Relaxed structures from a DFT study of these cases:
- a Ga dangling bond (backed by three N) with added H near the interface of SiO2 on GaN(1-100)
- a Ga dangling bond (backed by three N) near the interface of SiO2 on GaN(1-100)

They can include metastable forms and reference structures, such as a clean host or a free molecule. Learned potentials proposed many of the starting structures, and made any amorphous part.

A periodic cell (Ga80H4N80O70Si35, charge +2), relaxed in r2SCAN:
269
Lattice="12.7344 0 0 0 10.3688 0 -0.7418 0.9081 25.2844" pbc="T T T"
N 10.898 4.704 0.415
Ga 10.912 2.732 0.586
N 4.581 4.848 0.624
Ga 10.95 7.94 0.646
Ga 1.398 8.045 0.596
N 10.859 9.89 0.648
N 1.468 10.034 0.602
Ga 1.409 2.798 0.678
N 7.718 4.614 0.699
N 1.402 4.75 0.665
Ga 7.74 8.027 0.746
Ga 4.594 2.89 0.794
Ga 4.544 8.07 0.808
N 4.625 10.018 0.837
Ga 7.738 2.705 0.94
N 7.701 9.982 0.915
Ga 12.529 0.24 1.49
Ga 9.347 5.356 1.536
Ga 12.488 5.425 1.462
N 12.516 2.19 1.573
Ga 6.174 5.423 1.648
Ga 2.973 5.483 1.587
N 9.352 7.31 1.627
N 12.557 7.377 1.591
Ga 9.361 0.216 1.72
Ga 2.985 0.287 1.69
N 2.987 2.237 1.684
N 9.41 2.157 1.726
N 2.922 7.424 1.679
N 6.163 7.372 1.692
Ga 6.145 0.275 1.84
N 6.117 2.21 1.834
N 12.509 4.79 3.348
Ga 12.514 2.828 3.409
N 2.974 4.815 3.434
N 9.352 4.779 3.42
Ga 12.537 8.011 3.421
N 12.532 9.975 3.378
Ga 9.375 2.828 3.519
Ga 2.967 2.861 3.5
N 6.155 4.806 3.497
Ga 2.939 8.03 3.503
Ga 6.157 8.008 3.535
Ga 9.356 7.979 3.473
N 9.354 9.932 3.53
N 2.968 9.987 3.505
Ga 6.152 2.86 3.609
N 6.152 9.953 3.619
Ga 1.354 5.433 4.335
Ga 10.952 5.421 4.342
Ga 10.971 0.23 4.378
Ga 1.354 0.256 4.37
N 1.359 2.21 4.381
N 7.778 2.192 4.449
N 10.966 2.184 4.411
Ga 4.547 5.447 4.399
Ga 7.774 5.425 4.388
N 1.357 7.384 4.418
N 4.541 7.393 4.428
N 7.766 7.37 4.42
N 10.961 7.372 4.388
Ga 7.775 0.237 4.452
Ga 4.538 0.256 4.457
N 4.54 2.207 4.459
Ga 1.361 2.844 6.217
Ga 10.94 2.837 6.236
N 1.364 4.797 6.193
N 4.559 4.802 6.241
N 7.763 4.791 6.233
N 10.938 4.791 6.199
Ga 10.955 8.013 6.235
N 1.369 9.978 6.219
N 10.953 9.966 6.227
Ga 7.769 2.84 6.273
Ga 4.553 2.852 6.276
Ga 1.368 8.023 6.251
Ga 4.545 8.023 6.272
Ga 7.76 8.015 6.263
N 4.546 9.973 6.281
N 7.759 9.965 6.28
N 2.95 2.2 7.147
Ga 2.949 5.438 7.136
Ga 12.518 5.431 7.146
N 6.162 2.201 7.164
N 9.358 2.197 7.181
N 12.52 2.195 7.157
Ga 6.166 5.433 7.151
Ga 9.359 5.426 7.154
N -0.201 7.383 7.204
N 2.952 7.39 7.203
N 6.149 7.383 7.166
N 9.366 7.377 7.156
Ga -0.205 10.612 7.158
Ga 2.946 10.618 7.16
Ga 6.152 10.617 7.16
Ga 9.367 10.612 7.158
Ga -0.231 2.842 8.984
Ga 2.958 2.846 8.971
Ga 6.168 2.848 8.996
Ga 9.342 2.839 9.024
N -0.222 4.795 8.99
N 2.952 4.799 8.971
N 6.169 4.798 8.992
N 9.352 4.787 8.996
Ga 6.144 8.016 9.011
Ga 9.37 8.017 8.992
N -0.205 9.966 8.998
N 2.955 9.972 8.999
N 6.145 9.967 8.987
N 9.354 9.973 8.989
Ga -0.185 8.016 9.061
Ga 2.953 8.025 9.062
N 1.368 2.178 9.859
N 4.563 2.188 9.862
N 10.931 2.201 9.941
Ga 4.557 5.443 9.876
Ga 7.769 5.408 9.941
Ga 1.366 5.457 9.91
N 7.763 7.361 9.861
Ga 1.375 10.591 9.933
Ga 4.553 10.605 9.898
Ga 7.743 10.629 9.876
Ga 10.943 10.613 9.915
N 7.74 2.214 9.951
Ga 10.929 5.415 9.955
N 4.549 7.393 9.977
N 10.95 7.368 9.952
N 1.397 7.403 10.079
Ga 1.363 2.873 11.641
Ga 4.557 2.85 11.668
N 1.356 4.829 11.717
N 4.558 4.802 11.678
Ga 7.772 8.031 11.653
N 4.535 9.953 11.727
N 7.723 9.977 11.669
N 10.946 9.95 11.727
Ga 7.714 2.837 11.821
Ga 10.935 2.851 11.784
N 7.784 4.777 11.799
N 10.906 4.796 11.803
Ga 10.953 7.999 11.781
N 1.387 9.928 11.773
Ga 4.573 8.012 11.851
Ga 1.406 7.998 12.028
N 2.946 2.215 12.511
N -0.17 2.143 12.61
N 9.334 2.147 12.647
N 6.244 7.332 12.615
Ga 9.325 10.584 12.601
N 6.088 2.139 12.719
Ga 2.979 5.409 12.656
Ga 6.146 5.376 12.661
N 9.317 7.421 12.654
Ga -0.218 10.55 12.703
Ga 2.966 10.627 12.671
Ga 6.149 10.55 12.67
Ga -0.22 5.366 12.764
Ga 9.343 5.441 12.82
N -0.247 7.319 12.912
N 3.092 7.366 13.097
H 9.363 2.42 13.633
Si 2.885 2.853 14.168
O 2.872 4.437 14.152
O 5.965 4.402 14.182
O 6.081 9.539 14.183
O 9.143 9.777 14.191
H 2.957 10.221 14.178
Si 0.029 2.746 14.253
Si 5.751 2.828 14.338
O -0.175 4.33 14.256
Si 6.365 7.966 14.267
Si 9.211 8.181 14.267
O -0.203 9.611 14.267
Si 12.152 8.075 14.528
O 9.496 5.039 14.584
O 1.504 2.262 14.768
O 4.262 2.328 14.81
Si 3.613 7.481 14.886
O 7.821 7.597 14.895
O 10.604 7.766 14.944
O 5.193 7.091 14.955
O 11.637 1.913 15.05
O 6.661 2.136 15.436
O 3.647 8.949 15.641
O 2.83 6.45 15.838
O 0.165 7.382 15.765
Si 9.372 4.711 16.161
O 7.907 4.126 16.467
Si 11.373 2.29 16.604
O 10.4 3.547 16.603
Si 7.283 2.698 16.819
O 8.264 1.475 17.123
O 0.055 2.71 17.244
O 9.606 5.882 17.244
Si 3.881 9.203 17.269
O 10.788 1.033 17.423
Si 0.09 7.603 17.39
Si 2.779 6.43 17.479
O 0.382 9.186 17.566
O 2.771 10.323 17.626
O 1.245 6.611 17.948
O 3.634 7.736 17.923
O 5.274 9.669 17.974
O 6.325 2.97 18.071
Si 9.362 1.071 18.196
O 3.423 5.119 18.16
O 11.47 7.302 18.192
Si 1.423 10.009 18.476
Si 10.112 6.541 18.627
Si 0.434 2.522 18.806
O 9.035 10.011 18.789
O 0.813 0.984 19.083
O 1.638 3.494 19.123
O 8.927 7.501 19.151
O 9.393 2.227 19.332
O 4.151 2.807 19.343
Si 3.11 4.031 19.334
Si 5.736 2.571 19.513
Si 5.625 9.865 19.58
O 11.928 2.952 19.726
O 1.829 9.011 19.655
O 6.048 1.031 19.838
Si 8.544 8.899 19.835
O 10.438 5.596 19.928
O 6.927 8.987 20.025
Si 10.591 2.392 20.416
O 4.304 9.569 20.496
O 6.361 3.439 20.742
O 3.171 4.663 20.813
Si 2.911 8.778 20.81
O 3.3 7.23 20.874
O 10.907 0.911 20.954
O 8.169 5.33 21.168
O 5.498 5.867 21.228
O 9.411 9.104 21.212
Si 9.77 5.072 21.316
O 10.093 3.491 21.487
Si 6.688 4.804 21.536
Si 3.894 5.903 21.507
O 12.055 8.976 21.775
Si 10.712 9.907 21.777
O 2.065 9.144 22.133
O 10.349 5.76 22.708
Si 0.586 9.282 22.776
O 3.506 5.822 23.095
O 0.316 10.867 23.116
O 6.688 4.694 23.172
O 10.531 10.414 23.304
O 8.213 11.023 23.838
O 2.635 0.887 23.85
O 5.434 11.06 23.9
O 8.274 6.635 23.961
Si 9.884 6.468 24.09
Si 6.904 5.869 24.246
O 5.649 6.864 24.154
O 0.56 8.422 24.151
Si 9.754 1.028 24.276
Si 1.099 1.287 24.252
O 10.09 2.594 24.366
O 0.794 2.851 24.367
Si 4.05 6.646 24.356
O 10.459 7.924 24.375
Si 6.864 1.168 24.544
Si 4.035 1.3 24.5
O 4.095 2.896 24.548
O 3.479 8.123 24.525
H 7.09 8.719 24.503
O 6.966 2.741 24.665
H 0.692 5.995 24.981

A periodic cell (Ga80H4N80O70Si35, charge +3, net moment 1 μB), relaxed in r2SCAN:
269
Lattice="12.7344 0 0 0 10.3688 0 -0.7418 0.9081 25.2844" pbc="T T T"
N 10.879 4.702 0.412
Ga 10.897 2.723 0.574
N 4.577 4.853 0.603
Ga 10.956 7.942 0.644
Ga 1.386 8.039 0.586
N 10.844 9.884 0.637
N 1.452 10.027 0.594
Ga 1.393 2.794 0.668
N 7.706 4.614 0.693
N 1.388 4.746 0.657
Ga 4.579 2.886 0.772
Ga 4.515 8.076 0.809
N 4.606 10.018 0.828
Ga 7.722 2.698 0.914
Ga 7.724 8.038 0.866
N 7.678 9.969 0.894
Ga 12.518 0.236 1.487
Ga 9.338 5.331 1.543
Ga 12.479 5.417 1.464
N 12.498 2.185 1.562
Ga 2.959 5.475 1.579
N 9.344 7.296 1.62
N 12.547 7.369 1.59
Ga 9.356 0.216 1.713
Ga 2.965 0.286 1.685
N 2.975 2.237 1.671
N 9.388 2.152 1.714
Ga 6.155 5.404 1.652
N 2.906 7.416 1.675
N 6.14 7.363 1.691
Ga 6.115 0.278 1.837
N 6.106 2.209 1.816
N 12.497 4.779 3.346
Ga 12.502 2.817 3.403
N 2.963 4.807 3.427
N 9.339 4.77 3.419
Ga 12.53 8.005 3.419
N 12.517 9.967 3.373
Ga 9.361 2.813 3.513
Ga 2.957 2.852 3.49
N 6.142 4.798 3.494
Ga 2.923 8.023 3.499
Ga 9.347 7.978 3.495
N 9.339 9.925 3.518
N 2.954 9.979 3.498
Ga 6.14 2.847 3.598
Ga 6.135 8.003 3.551
N 6.138 9.947 3.609
Ga 1.344 5.422 4.332
Ga 10.942 5.406 4.342
Ga 1.342 0.247 4.367
Ga 7.76 0.229 4.45
Ga 10.959 0.221 4.375
N 1.348 2.201 4.376
N 7.764 2.183 4.447
N 10.951 2.175 4.408
Ga 4.532 5.434 4.397
Ga 7.759 5.412 4.388
N 1.344 7.374 4.42
N 4.523 7.382 4.43
N 7.752 7.361 4.419
N 10.95 7.36 4.386
Ga 4.522 0.247 4.455
N 4.528 2.199 4.455
Ga 1.352 2.831 6.21
Ga 10.932 2.823 6.23
N 1.356 4.786 6.193
N 4.548 4.791 6.243
N 7.753 4.78 6.235
N 10.929 4.78 6.202
Ga 1.359 8.012 6.249
Ga 10.946 8.002 6.234
N 1.357 9.968 6.222
N 10.939 9.955 6.225
Ga 4.543 2.838 6.267
Ga 7.759 2.827 6.267
Ga 4.533 8.012 6.269
Ga 7.75 8.004 6.262
N 4.536 9.963 6.281
N 7.751 9.954 6.278
Ga 2.939 5.426 7.133
Ga 6.155 5.42 7.146
Ga 12.511 5.418 7.143
Ga 6.145 10.605 7.15
N 2.941 2.19 7.153
N 6.153 2.19 7.17
N 9.348 2.186 7.187
N 12.511 2.185 7.161
Ga 9.35 5.413 7.151
N -0.21 7.372 7.21
N 2.941 7.381 7.214
N 6.138 7.372 7.173
N 9.356 7.366 7.162
Ga 2.936 10.608 7.154
Ga 9.356 10.601 7.156
Ga 12.514 10.602 7.15
Ga -0.24 2.835 8.976
Ga 2.948 2.839 8.962
Ga 6.165 2.84 8.987
Ga 9.34 2.83 9.017
N -0.225 4.789 9
N 2.944 4.793 8.981
N 6.161 4.79 9.001
N 9.347 4.779 9.005
Ga 6.141 8.004 9.001
Ga 9.365 8.007 8.988
N -0.224 9.955 9.002
N 2.947 9.967 9.014
N 6.145 9.957 8.992
N 9.345 9.964 9.002
Ga -0.199 8.003 9.055
Ga 2.941 8.015 9.057
N 1.361 2.175 9.876
N 4.557 2.18 9.882
Ga 4.547 5.437 9.867
Ga 7.765 5.401 9.932
Ga 1.36 5.452 9.913
N 7.754 7.354 9.873
Ga 1.344 10.588 9.899
Ga 4.562 10.598 9.859
Ga 7.74 10.624 9.868
Ga 10.93 10.608 9.921
N 7.734 2.206 9.964
N 10.925 2.195 9.952
Ga 10.924 5.407 9.955
N 4.543 7.391 9.992
N 10.941 7.362 9.966
N 1.389 7.401 10.095
Ga 1.333 2.896 11.637
Ga 7.782 8.018 11.648
Ga 4.566 2.877 11.659
N 1.356 4.84 11.738
N 4.547 4.816 11.689
N 10.939 9.947 11.749
N 7.708 9.967 11.689
Ga 7.732 2.845 11.811
Ga 10.931 2.851 11.782
N 7.784 4.782 11.812
N 10.907 4.794 11.814
Ga 4.558 7.974 11.841
Ga 10.949 7.995 11.785
N 1.373 9.918 11.8
N 4.546 9.937 11.776
Ga 1.383 7.974 12.019
Ga 2.948 10.717 12.373
N 2.942 2.224 12.526
N -0.173 2.147 12.623
N 6.244 7.338 12.645
Ga 6.165 10.601 12.599
Ga 9.325 10.589 12.613
N 9.333 2.147 12.66
N 6.089 2.15 12.731
Ga 6.145 5.344 12.656
Ga 2.968 5.399 12.682
N 9.309 7.424 12.671
Ga -0.24 10.562 12.729
Ga -0.231 5.366 12.784
Ga 9.353 5.438 12.824
N -0.253 7.324 12.932
N 3.094 7.379 13.108
H 9.364 2.423 13.645
Si 2.882 2.838 14.197
O 2.912 4.419 14.184
O 5.934 4.396 14.199
O 9.04 9.776 14.193
Si 0.029 2.745 14.265
O -0.135 4.332 14.276
Si 6.378 7.835 14.295
Si 9.21 8.188 14.27
O 6.051 9.515 14.265
O -0.165 9.624 14.287
Si 5.741 2.821 14.355
Si 12.159 8.094 14.544
O 9.545 5.094 14.595
O 1.506 2.227 14.769
O 4.256 2.252 14.798
Si 3.587 7.513 14.876
O 7.826 7.585 14.931
H 5.307 9.746 14.867
O 5.165 7.078 15.003
O 10.602 7.83 14.957
O 11.631 1.92 15.059
O 6.622 2.105 15.463
O 3.735 9.043 15.557
O 2.76 6.532 15.823
O 0.143 7.394 15.79
Si 9.386 4.722 16.159
O 7.916 4.109 16.375
Si 11.383 2.305 16.617
O 10.414 3.566 16.614
Si 7.302 2.702 16.816
O 8.287 1.48 17.099
O 0.073 2.725 17.237
Si 3.85 9.256 17.244
O 9.563 5.878 17.265
O 10.803 1.047 17.435
Si 0.047 7.63 17.413
Si 2.741 6.474 17.474
O 2.7 10.34 17.542
O 0.315 9.217 17.586
O 3.623 7.781 17.859
O 5.237 9.739 17.939
O 1.222 6.659 17.972
O 6.386 3.019 18.085
O 3.399 5.161 18.123
Si 9.369 1.071 18.194
O 11.429 7.307 18.199
Si 1.386 10.037 18.462
Si 10.078 6.54 18.647
Si 0.437 2.555 18.808
O 9.03 10.001 18.753
O 0.825 1.019 19.091
O 1.635 3.535 19.127
O 8.889 7.497 19.162
O 9.382 2.223 19.333
O 4.161 2.853 19.271
Si 3.113 4.07 19.31
Si 5.739 2.614 19.504
O 1.842 9.034 19.614
Si 5.607 9.908 19.561
O 11.913 2.974 19.705
O 6.038 1.069 19.815
Si 8.525 8.913 19.82
O 10.424 5.601 19.941
O 6.904 9.019 19.984
Si 10.589 2.396 20.409
O 4.287 9.61 20.469
O 6.326 3.466 20.757
O 3.211 4.696 20.786
O 3.311 7.26 20.835
Si 2.902 8.804 20.792
O 10.92 0.911 20.926
O 8.167 5.324 21.181
O 5.522 5.921 21.207
O 9.388 9.13 21.194
Si 9.765 5.067 21.33
O 10.093 3.486 21.487
Si 6.677 4.831 21.543
Si 3.918 5.944 21.483
O 12.038 8.971 21.762
Si 10.704 9.914 21.76
O 2.043 9.148 22.106
O 10.329 5.754 22.724
Si 0.568 9.278 22.769
O 3.549 5.86 23.073
O 0.296 10.863 23.106
O 6.654 4.735 23.181
O 10.512 10.425 23.281
O 2.615 0.881 23.84
O 8.188 10.972 23.839
O 5.414 11.038 23.889
O 8.258 6.685 23.964
Si 9.874 6.478 24.1
O 0.551 8.418 24.139
Si 1.078 1.283 24.245
O 5.665 6.943 24.181
Si 9.731 1.018 24.269
Si 6.893 5.902 24.256
O 10.039 2.588 24.353
O 0.773 2.846 24.356
Si 4.056 6.678 24.353
O 10.451 7.933 24.37
Si 6.841 1.161 24.521
Si 4.014 1.293 24.489
O 4.09 2.887 24.529
O 3.468 8.146 24.515
H 7.241 8.686 24.542
O 6.964 2.729 24.637
H 0.674 5.996 24.976

A periodic cell (Ga80H4N80O70Si35, charge +4), relaxed in r2SCAN:
269
Lattice="12.7344 0 0 0 10.3688 0 -0.7418 0.9081 25.2844" pbc="T T T"
N 10.909 4.7 0.411
Ga 10.919 2.726 0.569
N 4.592 4.849 0.613
Ga 10.959 7.938 0.634
Ga 1.406 8.044 0.586
N 10.871 9.885 0.637
N 1.48 10.03 0.591
Ga 1.415 2.796 0.663
N 7.727 4.613 0.696
N 1.411 4.748 0.655
Ga 4.598 2.89 0.779
Ga 7.741 8.026 0.754
Ga 4.545 8.073 0.799
N 4.635 10.017 0.826
Ga 7.739 2.702 0.922
N 7.709 9.976 0.904
Ga 12.539 0.235 1.478
Ga 9.358 5.346 1.527
Ga 12.496 5.418 1.453
N 12.523 2.185 1.562
Ga 6.181 5.418 1.643
Ga 2.98 5.479 1.577
N 9.366 7.301 1.617
N 12.567 7.372 1.583
Ga 9.373 0.211 1.706
Ga 2.994 0.287 1.681
N 2.995 2.236 1.673
N 9.417 2.151 1.713
N 2.928 7.421 1.673
N 6.171 7.369 1.687
Ga 6.155 0.274 1.83
N 6.127 2.208 1.821
N 12.51 4.787 3.341
Ga 12.514 2.824 3.395
N 2.976 4.815 3.427
N 9.352 4.776 3.413
Ga 12.537 8.01 3.41
N 12.533 9.973 3.368
Ga 9.369 2.824 3.505
Ga 2.966 2.859 3.487
N 6.156 4.805 3.492
Ga 2.936 8.03 3.494
Ga 6.149 8.009 3.531
Ga 9.351 7.978 3.463
N 9.355 9.928 3.517
N 2.969 9.986 3.496
Ga 6.146 2.858 3.597
N 6.153 9.951 3.611
Ga 1.354 5.429 4.328
Ga 10.952 5.415 4.335
Ga 7.777 0.234 4.444
Ga 10.971 0.225 4.369
Ga 1.354 0.253 4.363
N 1.359 2.208 4.372
N 7.779 2.189 4.439
N 10.965 2.181 4.399
Ga 4.546 5.445 4.394
Ga 7.774 5.421 4.382
N 1.355 7.382 4.412
N 4.538 7.391 4.425
N 7.767 7.367 4.412
N 10.961 7.367 4.378
Ga 4.539 0.254 4.451
N 4.54 2.206 4.452
Ga 1.354 2.842 6.206
Ga 10.93 2.835 6.225
N 1.356 4.797 6.187
N 4.552 4.802 6.238
N 7.756 4.79 6.229
N 10.928 4.79 6.194
Ga 1.359 8.023 6.243
Ga 10.942 8.011 6.226
N 1.36 9.978 6.213
N 10.941 9.964 6.217
Ga 7.759 2.838 6.263
Ga 4.543 2.851 6.266
Ga 4.535 8.025 6.265
Ga 7.749 8.014 6.255
N 4.54 9.973 6.275
N 7.756 9.964 6.271
N 2.942 2.201 7.144
N 12.511 2.194 7.149
Ga 2.941 5.437 7.13
Ga 6.159 5.432 7.146
Ga 12.509 5.428 7.138
Ga 6.15 10.616 7.148
Ga 12.516 10.61 7.147
N 6.156 2.201 7.16
N 9.351 2.196 7.179
Ga 9.351 5.424 7.154
N -0.212 7.381 7.198
N 2.941 7.391 7.202
N 6.141 7.382 7.164
N 9.355 7.376 7.158
Ga 2.938 10.618 7.152
Ga 9.36 10.61 7.158
Ga -0.247 2.842 8.972
Ga 2.948 2.848 8.96
Ga 9.33 2.84 9.02
Ga 6.163 2.851 8.985
N -0.238 4.796 8.985
N 2.94 4.802 8.97
N 6.16 4.801 8.991
N 9.338 4.789 9.001
Ga -0.211 8.011 9.05
Ga 6.139 8.015 9.002
Ga 9.351 8.018 8.995
N -0.23 9.962 8.99
N 2.945 9.977 8.999
N 6.148 9.966 8.977
N 9.342 9.974 8.994
Ga 2.94 8.027 9.052
N 1.355 2.178 9.859
N 4.555 2.19 9.866
N 10.921 2.202 9.944
Ga 4.547 5.447 9.863
Ga 7.757 5.412 9.946
Ga 1.35 5.457 9.896
N 7.745 7.365 9.88
Ga 1.341 10.59 9.889
Ga 4.569 10.605 9.855
Ga 7.735 10.633 9.88
Ga 10.928 10.614 9.923
N 7.729 2.219 9.957
Ga 10.915 5.414 9.957
N 4.537 7.399 9.979
N 10.932 7.369 9.959
N 1.379 7.405 10.075
Ga 1.325 2.89 11.626
Ga 4.581 2.879 11.654
N 1.334 4.834 11.711
N 4.551 4.819 11.674
Ga 7.75 8.034 11.671
N 10.941 9.95 11.744
N 4.55 9.952 11.734
N 7.705 9.983 11.679
Ga 7.713 2.851 11.819
Ga 10.919 2.855 11.783
N 7.769 4.792 11.816
N 10.892 4.798 11.809
Ga 4.572 8 11.835
Ga 10.925 7.997 11.787
N 1.372 9.919 11.787
Ga 1.361 7.974 11.997
Ga 2.963 10.726 12.327
N 2.941 2.228 12.506
N -0.178 2.142 12.612
Ga 2.957 5.374 12.627
Ga 9.311 10.594 12.604
N 6.081 2.168 12.731
N 9.324 2.155 12.65
Ga 6.138 5.383 12.679
N 6.211 7.349 12.668
N 9.294 7.433 12.677
Ga -0.24 10.556 12.727
Ga 6.162 10.587 12.688
Ga -0.243 5.359 12.777
Ga 9.334 5.451 12.831
N -0.265 7.317 12.919
N 3.067 7.354 13.08
H 9.353 2.424 13.638
O 2.87 4.424 14.146
Si 2.88 2.843 14.178
O 5.887 4.43 14.207
O 6.031 9.6 14.213
O 9.116 9.802 14.199
Si 0.028 2.733 14.256
O -0.139 4.32 14.267
Si 6.343 8.032 14.298
Si 9.194 8.208 14.283
O -0.095 9.597 14.284
Si 5.734 2.844 14.353
Si 12.155 8.079 14.535
O 9.534 5.073 14.593
O 1.51 2.21 14.755
O 4.248 2.282 14.803
Si 3.543 7.417 14.803
O 7.793 7.643 14.919
O 10.603 7.824 14.951
O 11.644 1.893 15.052
O 5.125 7.265 15.06
O 6.646 2.165 15.452
H 2.602 9.524 15.524
O 3.442 9.029 15.564
O 2.777 6.452 15.81
O 0.161 7.38 15.777
Si 9.406 4.72 16.164
O 7.934 4.142 16.447
Si 11.383 2.278 16.609
O 10.427 3.546 16.599
Si 7.306 2.721 16.823
O 8.28 1.489 17.11
O 0.079 2.681 17.235
O 9.647 5.886 17.248
O 10.797 1.024 17.43
Si 0.086 7.609 17.401
Si 3.908 9.223 17.376
Si 2.777 6.407 17.458
O 0.4 9.197 17.553
O 2.757 10.322 17.574
O 3.694 7.712 17.826
O 1.269 6.644 17.958
O 5.3 9.699 17.997
O 6.364 3.001 18.084
O 3.434 5.109 18.123
Si 9.365 1.069 18.195
O 11.485 7.321 18.222
Si 1.414 10.019 18.489
Si 10.127 6.539 18.643
Si 0.446 2.532 18.805
O 9.022 10.007 18.775
O 0.844 0.995 19.103
O 1.656 3.502 19.108
O 8.933 7.493 19.152
O 9.4 2.221 19.334
O 4.174 2.804 19.321
Si 3.133 4.027 19.32
Si 5.764 2.594 19.517
O 1.905 9.007 19.614
Si 5.671 9.89 19.627
O 11.934 2.957 19.71
O 6.09 1.053 19.843
Si 8.565 8.895 19.835
O 10.459 5.592 19.935
O 6.947 8.985 20.046
Si 10.604 2.389 20.411
O 4.327 9.596 20.498
O 6.367 3.45 20.756
O 3.208 4.681 20.785
O 3.345 7.243 20.849
Si 2.945 8.785 20.817
O 10.935 0.906 20.937
O 8.194 5.327 21.18
O 5.533 5.887 21.223
O 9.434 9.103 21.204
Si 9.793 5.064 21.322
O 10.113 3.482 21.488
Si 6.71 4.814 21.543
Si 3.93 5.912 21.494
O 12.075 8.97 21.76
Si 10.735 9.906 21.765
O 2.075 9.147 22.114
O 10.373 5.751 22.712
Si 0.598 9.279 22.767
O 3.534 5.833 23.078
O 0.329 10.862 23.107
O 6.69 4.703 23.179
O 10.552 10.408 23.294
O 2.65 0.887 23.837
O 8.228 11.001 23.826
O 5.449 11.053 23.888
O 8.292 6.643 23.96
Si 9.903 6.465 24.085
O 0.584 8.414 24.14
Si 1.113 1.287 24.24
Si 6.92 5.881 24.246
O 5.668 6.886 24.16
Si 9.767 1.018 24.262
Si 4.067 6.651 24.347
O 10.097 2.586 24.354
O 0.805 2.849 24.355
O 10.484 7.92 24.37
Si 6.88 1.161 24.527
Si 4.051 1.298 24.486
O 4.12 2.893 24.538
O 3.491 8.127 24.514
H 7.151 8.699 24.507
O 6.999 2.733 24.649
H 0.701 5.991 24.971
